Relaxed structures from a DFT study of rutile TiO2 with 1 Sn for Ti in 8 formula units; (101) film clamped to the lattice of RuO2

They can include metastable forms, forms that only their symmetry keeps from distorting, and reference structures, such as a clean host or a free molecule. Many lattices were held, and may come from another functional. Learned potentials proposed many of the starting structures, and made any amorphous part.

A crystal, started in the rutile structure (16 O, 1 Sn and 7 Ti atoms), relaxed in PBEsol while clamped as a (101) film:
24
Lattice="4.613 4.4605 -0.1063 4.6341 -4.4715 -0.1081 -4.9373 -0.006 -5.8675" pbc="T T T"
Ti -0.307 -4.42 -5.957
O -1.716 -1.26 -5.897
O 1.13 1.306 -5.937
Ti 2.137 -2.255 -4.627
O 3.533 0.946 -4.601
O 0.629 3.574 -4.56
O 0.645 -0.902 -4.524
O -1.081 0.941 -4.467
Ti 2.098 2.273 -4.503
O 3.047 -1.256 -3.194
O 1.277 -3.148 -3.131
Ti 4.503 -0.003 -3.108
O 3.017 3.18 -3.087
Ti -0.12 0.024 -3.027
O 1.312 1.346 -3.025
O 5.42 -0.892 -1.665
O 3.745 -3.543 -1.603
Sn 2.247 -2.2 -1.578
O 0.751 -0.859 -1.552
O 3.701 0.935 -1.601
Ti 2.296 2.218 -1.577
O 7.806 -1.292 -0.241
Ti 4.7 -0.024 -0.115
O 1.465 1.348 -0.069

A crystal, started in the rutile structure (SnTi7O16), relaxed in r2SCAN+rVV10 while clamped as a (101) film:
{"group": "P-1", "cell": {"a": 6.418, "b": 6.429, "c": 7.471, "alpha": 115.47, "beta": 113.56, "gamma": 91.91}, "sites": [["O", "2i", 0.0101, 0.1961, 0.5018], ["O", "2i", 0.0709, 0.3853, 0.2507], ["O", "2i", 0.1673, 0.8598, 0.2381], ["O", "2i", 0.2405, 0.0536, 0.0007], ["O", "2i", 0.2615, 0.4481, 0.0041], ["O", "2i", 0.3181, 0.6328, 0.746], ["O", "2i", 0.4311, 0.1219, 0.7653], ["O", "2i", 0.4882, 0.3103, 0.4986], ["Sn", "1f", 0.5, 0, 0.5], ["Ti", "1g", 0, 0.5, 0.5], ["Ti", "2i", 0.1256, 0.1237, 0.7505], ["Ti", "2i", 0.2445, 0.7429, 0.9908], ["Ti", "2i", 0.3733, 0.3707, 0.2457]]}

A crystal, started in the rutile structure (SnTi7O16), relaxed in LDA while clamped as a (101) film:
{"group": "P-1", "cell": {"a": 6.378, "b": 6.379, "c": 7.4, "alpha": 64.55, "beta": 64.54, "gamma": 87.98}, "sites": [["O", "2i", 0.0119, 0.8057, 0.9979], ["O", "2i", 0.0715, 0.3641, 0.249], ["O", "2i", 0.1658, 0.879, 0.2633], ["O", "2i", 0.2387, 0.4469, 0.5], ["O", "2i", 0.2634, 0.0559, 0.4952], ["O", "2i", 0.318, 0.6111, 0.7548], ["O", "2i", 0.4313, 0.1461, 0.733], ["O", "2i", 0.4862, 0.6876, 0.0019], ["Sn", "1d", 0.5, 0, 0], ["Ti", "1c", 0, 0.5, 0], ["Ti", "2i", 0.1256, 0.1248, 0.7499], ["Ti", "2i", 0.2438, 0.7457, 0.5102], ["Ti", "2i", 0.3731, 0.3739, 0.2551]]}
